Relaxed surfaces of K2Mn7Fe4O22H2 (C2/m)

Miller indices refer to the conventional cell with roughly a = 14.1 Å, b = 2.9 Å, c = 18.4 Å, beta = 90.8°. A slab's termination, or an adsorbate's site, needn't be the most stable one. Unless it was free, the lattice is the bulk crystal's, which may come from another functional.

A (001) slab (8 Fe, 4 H, 4 K, 14 Mn and 44 O atoms, net moment 20 μB), relaxed in r2SCAN+U with the first 44 atoms held:
74
Lattice="5.8503 0 0 -1.4626 7.0742 0 0 0 33.833" pbc="T T F"
O 0 3.163 12.277
O 2.925 3.163 12.277
O 1.463 5.575 12.284
O 4.388 5.575 12.284
O 1.463 0.783 12.597
O 4.388 0.783 12.597
H 0 2.934 13.223
H 2.925 2.934 13.223
Mn 0 0 13.506
Mn 2.925 0 13.506
H 1.463 4.14 13.789
H 4.388 4.14 13.789
O 0 6.291 14.414
O 2.925 6.291 14.414
O 0 1.5 14.728
O 2.925 1.5 14.728
O 1.463 3.911 14.735
O 4.388 3.911 14.735
Mn 1.463 2.174 15.78
Mn 4.388 2.174 15.78
Fe 0 4.964 15.837
Fe 2.925 4.964 15.837
O 0 3.048 16.656
O 2.925 3.048 16.656
O 1.463 5.579 16.878
O 4.388 5.579 16.878
O 1.463 0.821 16.996
O 4.388 0.821 16.996
Mn 0 0.048 18.001
Mn 2.925 0.048 18.001
O 0 6.34 18.927
O 2.925 6.34 18.927
K 1.463 3.792 19.232
K 4.388 3.792 19.232
O 0 1.343 19.332
O 2.925 1.343 19.332
Fe 1.463 0.583 20.548
Fe 4.388 0.583 20.548
O 1.463 6.729 21.422
O 4.388 6.729 21.422
O 1.463 2.206 21.666
O 4.388 2.206 21.666
O 0 4.475 21.656
O 2.925 4.475 21.656
O 4.426 0.45 7.962
O 1.426 0.463 7.968
K 2.961 2.998 8.015
Mn 0.002 0.075 9.023
Mn 1.46 6.964 9.006
O -0.029 6.196 9.973
O 2.954 6.179 9.957
O -0.002 1.513 10.088
O 2.925 1.548 10.137
O 1.47 4.033 10.352
O 4.381 4.015 10.362
Fe 1.475 2.13 11.183
Fe 4.374 2.126 11.187
Mn -0.005 4.898 11.223
Mn 2.93 4.901 11.235
Mn 1.46 5.363 22.586
Mn 4.391 5.36 22.586
Mn 0.004 2.848 22.696
Mn 2.922 2.853 22.709
O 1.453 3.732 23.617
O 4.398 3.72 23.62
O -0.002 6.024 23.583
O 2.927 6.005 23.584
O 2.895 1.494 23.945
O 0.03 1.515 23.966
Fe 4.387 0.405 24.796
Fe 1.465 0.567 24.78
K -0.006 4.616 25.85
O -1.339 7.036 25.824
O 1.34 7.026 25.82

A (201) slab (8 Fe, 4 H, 4 K, 14 Mn and 44 O atoms, net moment 22 μB), relaxed in r2SCAN+U:
74
Lattice="2.9251 0 0 -1.4626 19.2181 0 0 0 30.0348" pbc="T T F"
O 0 1.847 7.865
H 1.463 17.328 8.34
O 0 5.353 8.677
Mn 1.463 1.617 8.956
O 1.463 16.619 8.989
Fe 1.463 6.601 9.101
O 0 7.835 9.241
O 1.463 10.163 9.532
O 1.463 3.281 9.821
O 0 0.782 9.95
Mn 0 4.398 10.295
Mn 0 9.35 10.349
Fe 0 16.463 10.358
K 1.463 12.622 10.662
O 1.463 5.555 10.791
O 1.463 15.492 11.198
O 0 18.152 11.184
O 1.463 8.6 11.48
Mn 0 0.056 11.647
O 0 10.687 11.731
O 0 3.747 12.06
O 1.463 1.143 12.165
O 0 13.809 12.608
Mn 1.463 9.993 12.806
Fe 1.463 2.915 12.958
Mn 1.463 14.951 13.043
K -0.001 6.501 13.084
O 0 16.144 13.455
O 1.463 18.507 13.468
O 0 9.204 13.728
O 1.463 11.545 13.783
O 0 2.185 14.284
H 0 1.214 14.35
Fe 0 12.677 14.381
Mn 0 17.713 14.407
O 1.463 4.282 14.523
O 1.463 14.08 14.691
O 1.463 7.329 15.344
O 1.463 17.127 15.512
Mn 0 3.697 15.627
H 1.463 0.977 15.685
Fe 0 8.732 15.654
O 1.463 0.006 15.75
O 1.463 9.864 16.252
O 0 12.205 16.307
O 1.463 2.902 16.567
O 0 5.265 16.58
Mn 1.463 6.458 16.992
K 0.001 14.908 16.95
Fe 1.463 18.494 17.076
Mn 1.463 11.417 17.229
O 0 7.6 17.427
O 0 1.048 17.87
O 0 17.662 17.974
O 0 10.722 18.304
Mn 1.463 2.136 18.388
O 1.463 12.81 18.555
O 1.463 5.917 18.837
O 0 3.257 18.851
O 1.463 15.854 19.244
K 1.462 8.787 19.373
Fe 0 4.947 19.677
Mn 0 12.059 19.686
Mn 0 17.011 19.739
O 1.463 1.409 20.084
O 1.463 18.128 20.214
O 1.463 11.246 20.503
O 0 13.574 20.794
Fe 1.463 14.808 20.934
O 1.463 4.79 21.046
Mn 0 0.575 21.079
O 0 16.056 21.357
H 1.463 4.081 21.695
O 1.463 0.344 22.169

A (001) slab (4 Fe, 2 H, 2 K, 7 Mn and 22 O atoms, net moment 10.9 μB), relaxed in r2SCAN+U with the first 19 atoms held:
37
Lattice="2.9251 0 0 -1.4626 7.0742 0 0 0 34.4584" pbc="T T F"
O 0 5.219 12.918
K 1.463 2.671 13.223
O 0 0.221 13.323
Fe 0 6.535 14.539
O 1.463 5.608 15.413
O 0 3.354 15.647
O 1.463 1.085 15.657
Mn 1.463 4.233 16.582
Mn 0 1.72 16.685
O 1.463 2.599 17.619
O 0 4.868 17.61
O 0 0.345 17.853
Fe 0 6.492 18.727
O 1.463 5.731 19.943
K 0 3.282 20.044
O 1.463 0.734 20.348
Mn 1.463 7.026 21.274
O 0 6.253 22.279
O 0 1.495 22.398
H 1.463 2.66 7.771
O 1.463 2.91 8.698
O 0 0.507 8.905
Mn 1.463 1.127 9.84
Fe 0 3.767 9.91
O 1.463 4.669 10.65
O 0 2.098 10.803
O 0 6.873 11.077
Mn 1.463 6.05 11.991
O 1.463 3.956 22.529
Mn 0 4.812 23.384
Fe 1.463 2.014 23.516
O 1.463 5.51 24.396
O 0 3.196 24.509
O 1.463 0.792 25.01
H 0 3.37 25.458
Mn 1.463 6.779 25.694
O 0 6.104 26.601

A (203) slab (12 Fe, 6 H, 6 K, 21 Mn and 66 O atoms, net moment 30.4 μB), relaxed in r2SCAN+U:
111
Lattice="2.9251 0 0 -1.4626 27.1653 0 0 0 30.7683" pbc="T T F"
O 0 1.096 7.931
H 1.463 3.49 8.49
O 1.463 19.055 8.577
Mn 1.463 1.017 9.059
O 1.463 9.849 9.091
K 1.462 12.432 9.134
O 0 26.318 9.077
O 1.463 2.96 9.292
O 0 16.966 9.445
Mn 1.463 25.163 9.448
O 0 23.979 9.456
Mn 0 18.848 9.678
Fe 1.462 15.864 9.941
Fe 0 9.353 10.127
O 0 14.432 10.071
O 0 7.455 10.196
O 0 20.646 10.232
O 0 1.125 10.385
O 0 5.038 10.466
Mn 1.463 6.258 10.536
Fe 0 3.129 10.81
O 0 11.317 11.032
O 1.463 18.718 11.028
O 1.463 25.123 11.229
Mn 1.463 20.6 11.481
Fe 0 23.656 11.526
O 1.463 22.426 11.599
O 1.463 9.367 11.758
O 1.462 15.651 11.876
O 1.463 3.023 12.034
Mn 0 14.405 12.021
Mn 1.463 11.288 12.246
O 1.463 13.18 12.16
H 1.463 8.549 12.301
K 1.463 0.023 12.607
O 1.463 6.629 12.645
O 0 20.389 12.698
O 0 24.204 13.426
O 0 11.094 13.482
K 0 17.743 13.459
H 0 9.148 13.675
O 0 4.567 13.751
Mn 0 6.387 13.821
O 0 14.752 13.823
Mn 1.463 3.316 13.886
O 0 2.107 14.048
O 0 8.354 14.24
Fe 0 20.941 14.615
O 1.463 22.219 14.606
Mn 1.463 24.045 14.614
O 1.463 25.967 14.871
O 1.462 19.598 14.993
O 1.463 6.419 15.115
Fe 1.463 14.58 15.05
O 1.463 12.634 15.169
Mn 0 11.462 15.384
O 1.463 10.289 15.599
Fe 1.463 8.343 15.718
O 1.462 16.504 15.653
O 1.463 3.325 15.775
O 0 24.121 15.897
O 1.463 0.704 16.162
Fe 0 1.982 16.153
Mn 0 26.043 16.154
O 0 14.569 16.528
O 0 20.816 16.72
O 0 8.171 16.946
Mn 0 16.536 16.948
Mn 1.462 19.607 16.882
O 0 18.356 17.017
H 0 13.775 17.093
K 0 5.18 17.31
O 0 11.829 17.286
O 1.463 25.884 17.342
O 0 2.534 18.071
O 1.463 16.294 18.123
K 1.462 22.9 18.162
Mn 1.463 11.635 18.523
H 1.463 14.374 18.467
O 1.463 9.743 18.609
Mn 0 8.518 18.748
O 1.462 19.9 18.735
O 1.463 7.272 18.892
O 1.463 13.557 19.01
O 1.463 0.497 19.169
Fe 1.463 26.433 19.242
Mn 1.463 2.323 19.287
O 0 24.965 19.54
O 1.463 4.206 19.741
O 0 11.606 19.736
Fe 0 19.794 19.959
Mn 1.463 16.666 20.233
O 0 17.886 20.302
O 0 21.799 20.383
O 0 2.277 20.536
Fe 0 13.57 20.642
O 0 15.468 20.572
O 0 8.491 20.698
Fe 1.463 7.06 20.827
Mn 0 4.075 21.09
O 0 5.957 21.324
Mn 0 24.926 21.32
O 1.463 26.109 21.312
O 1.462 19.963 21.476
K 1.463 10.491 21.634
O 1.463 13.074 21.678
Mn 1.463 21.906 21.709
O 1.463 23.771 21.692
O 1.463 3.868 22.191
H 1.462 19.434 22.279
O 0 21.827 22.837

A (101) slab (8 Fe, 4 H, 4 K, 14 Mn and 44 O atoms, net moment 20.8 μB), relaxed in r2SCAN+U with the first 31 atoms held:
74
Lattice="2.9251 0 0 0 22.441 0 0 0 28.5322" pbc="T T F"
O 0 14.103 11.935
H 0 16.162 12.229
O 1.463 6.083 12.619
O 1.463 9.387 12.554
Mn 0 10.595 12.653
O 1.463 11.863 12.7
Mn 0 18.924 12.674
O 0 4.039 13.15
Mn 1.463 13.638 13.095
O 0 20.7 13.069
Mn 1.463 21.967 13.116
O 0 0.734 13.215
H 1.463 16.401 13.54
O 1.463 18.459 13.834
Mn 0 5.832 13.878
O 1.463 15.498 13.903
O 0 7.582 14.319
O 0 13.432 14.315
O 0 10.263 14.48
Fe 1.463 8.832 14.567
O 1.463 5.364 14.992
O 1.463 21.948 15.025
K 1.463 2.461 15.113
Fe 0 15.212 15.4
O 0 17.14 15.655
Mn 1.463 18.335 15.765
O 0 19.529 15.875
Fe 0 21.457 16.13
K 1.463 11.767 16.416
O 1.463 8.864 16.538
O 1.463 14.721 16.505
H 0 11.117 7.406
O 0 10.707 8.273
O 0 18.07 9.314
O 1.463 13.067 9.493
Fe 1.463 11.192 9.596
O 1.463 15.503 9.803
K 0 20.591 9.849
Mn 0 14.273 9.869
Fe 1.463 17.376 10.239
O 0 10.603 10.737
O 0 4.852 10.763
K 0 7.661 11.07
O 1.463 2.573 11.217
O 1.463 22.388 11.201
Fe 0 1.372 11.377
O 1.463 19.178 11.481
Mn 1.463 4.368 11.81
O 0 17.059 11.821
O 0 3.988 16.957
Fe 1.463 5.487 16.989
O 0 0.792 17.075
O 0 6.688 17.221
O 1.463 18.218 17.65
O 1.463 21.161 17.596
Mn 0 8.46 17.693
H 1.463 20.322 18.08
O 0 13.39 18.254
Mn 1.463 0.529 18.387
Mn 1.463 14.64 18.368
O 0 10.229 18.466
O 0 15.845 18.485
Mn 0 3.55 18.689
O 1.463 2.342 18.824
Mn 0 17.672 18.835
O 1.463 4.706 18.933
O 1.463 8.195 18.916
O 0 0.168 19.446
Mn 1.463 9.877 19.771
O 1.463 17.724 19.941
Fe 0 12.912 20.181
O 1.463 14.217 20.211
O 1.463 11.693 20.336
O 0 9.485 20.819
